Relaxed structures: Fm-3m Al(110) on Pnma GeSe(001)

4 cells of Al(110) on 1 of GeSe(001), with [001] along [010]; the film is strained by −3.1% and −4.8% in the plane and +4.7% along its normal. The learned potential PET-MAD placed the film on the substrate, for up to three pairs of terminations. DFT then relaxed up to 6 Å on each side of the interface, with the rest of the substrate held and the rest of the film rigid, and the same atoms of each slab alone.

The interface (36 Al, 20 Ge and 20 Se atoms), relaxed in r2SCAN+rVV10:
76
Lattice="3.7854 0 0 0 10.9043 0 0 0 50.4" pbc="T T F"
Ge 2.84 0.512 7.064
Se 2.836 9.196 8.345
Se 0.948 1.534 8.424
Ge 0.944 4.102 8.889
Ge 0.943 9.579 10.024
Se 2.836 3.809 10.558
Se 0.947 7.088 10.639
Ge 2.839 1.29 11.21
Ge 2.841 6.818 12.334
Se 0.946 1.612 12.896
Se 2.839 9.292 12.999
Ge 0.946 4.108 13.479
Ge 0.946 9.56 14.702
Se 2.839 3.84 15.182
Se 0.946 7.064 15.285
Ge 2.839 1.344 15.765
Ge 2.839 6.796 16.987
Se 0.946 1.612 17.467
Se 2.839 9.292 17.57
Ge 0.946 4.108 18.05
Ge 0.946 9.56 19.273
Se 2.839 3.84 19.753
Se 0.946 7.064 19.856
Ge 2.839 1.344 20.336
Ge 2.839 6.796 21.558
Se 0.946 1.612 22.038
Se 2.839 9.292 22.142
Ge 0.946 4.108 22.621
Ge 0.946 9.56 23.844
Se 2.839 3.84 24.324
Se 0.896 7.026 24.374
Ge 2.926 1.397 25.006
Ge 2.788 6.795 26.09
Se 2.633 9.306 26.465
Se 1.063 1.678 26.732
Ge 1.285 4.038 27.68
Ge 0.702 9.658 28.158
Se 0.96 7.191 29.036
Se 3.283 3.462 29.409
Ge 2.172 9.074 30.395
Al 0.177 7.366 31.413
Al 0.16 1.996 31.623
Al 0.094 4.688 31.576
Al 0.277 10.266 31.641
Al 2.021 3.35 33.04
Al 2.045 6.048 32.997
Al 2.099 0.649 33.099
Al 2.092 8.741 33.05
Al 0.159 4.734 34.536
Al 0.168 7.422 34.493
Al 0.196 10.151 34.521
Al 0.177 1.987 34.554
Al 2.071 0.631 36.006
Al 2.066 3.365 35.994
Al 2.058 6.089 36.012
Al 2.066 8.805 35.98
Al 0.17 2.017 37.455
Al 0.17 4.743 37.455
Al 0.17 7.469 37.455
Al 0.17 10.195 37.455
Al 2.061 0.65 38.936
Al 2.061 3.377 38.936
Al 2.061 6.103 38.936
Al 2.061 8.829 38.936
Al 0.171 2.009 40.397
Al 0.171 4.735 40.397
Al 0.171 7.461 40.397
Al 0.171 10.187 40.397
Al 2.064 0.642 41.891
Al 2.064 3.368 41.891
Al 2.064 6.094 41.891
Al 2.064 8.82 41.891
Al 0.172 2.003 43.337
Al 0.172 4.729 43.337
Al 0.172 7.455 43.337
Al 0.172 10.181 43.337

The slab of Pnma GeSe(001) alone (20 Ge and 20 Se atoms), relaxed in r2SCAN+rVV10:
40
Lattice="3.7854 0 0 0 10.9043 0 0 0 38.4" pbc="T T F"
Ge 2.84 0.512 7.606
Se 2.836 9.196 8.886
Se 0.948 1.534 8.966
Ge 0.944 4.102 9.431
Ge 0.943 9.579 10.566
Se 2.836 3.809 11.1
Se 0.947 7.088 11.181
Ge 2.839 1.29 11.752
Ge 2.841 6.818 12.876
Se 0.946 1.612 13.438
Se 2.839 9.292 13.541
Ge 0.946 4.108 14.021
Ge 0.946 9.56 15.244
Se 2.839 3.84 15.724
Se 0.946 7.064 15.827
Ge 2.839 1.344 16.307
Ge 2.839 6.796 17.529
Se 0.946 1.612 18.009
Se 2.839 9.292 18.112
Ge 0.946 4.108 18.592
Ge 0.946 9.56 19.815
Se 2.839 3.84 20.295
Se 0.946 7.064 20.398
Ge 2.839 1.344 20.878
Ge 2.839 6.796 22.1
Se 0.946 1.612 22.58
Se 2.839 9.292 22.683
Ge 0.946 4.108 23.163
Ge 0.946 9.56 24.386
Se 2.839 3.84 24.866
Se 0.948 7.064 24.964
Ge 2.839 1.361 25.536
Ge 2.841 6.728 26.65
Se 0.947 1.633 27.249
Se 2.841 9.277 27.275
Ge 0.947 4.128 27.817
Ge 0.948 9.54 28.963
Se 0.948 6.963 29.373
Se 2.84 3.751 29.522
Ge 2.841 5.984 30.77

The strained slab of Fm-3m Al(110) alone (36 Al atoms), relaxed in r2SCAN+rVV10:
36
Lattice="3.7854 0 0 0 10.9043 0 0 0 25.6" pbc="T T F"
Al 0.162 1.983 7.044
Al 0.162 4.709 7.044
Al 0.162 7.435 7.044
Al 0.162 10.161 7.044
Al 2.055 0.62 8.428
Al 2.055 3.346 8.428
Al 2.055 6.072 8.428
Al 2.055 8.799 8.428
Al 0.162 1.984 9.904
Al 0.162 4.71 9.904
Al 0.162 7.436 9.904
Al 0.162 10.162 9.904
Al 2.055 0.622 11.352
Al 2.055 3.348 11.352
Al 2.055 6.074 11.352
Al 2.055 8.801 11.352
Al 0.162 1.987 12.799
Al 0.162 4.713 12.799
Al 0.162 7.439 12.799
Al 0.162 10.165 12.799
Al 2.053 0.621 14.279
Al 2.053 3.347 14.279
Al 2.053 6.073 14.279
Al 2.053 8.799 14.279
Al 0.163 1.979 15.74
Al 0.163 4.705 15.74
Al 0.163 7.431 15.74
Al 0.163 10.158 15.74
Al 2.056 0.612 17.235
Al 2.056 3.338 17.235
Al 2.056 6.064 17.235
Al 2.056 8.79 17.235
Al 0.164 1.973 18.68
Al 0.164 4.699 18.68
Al 0.164 7.425 18.68
Al 0.164 10.151 18.68
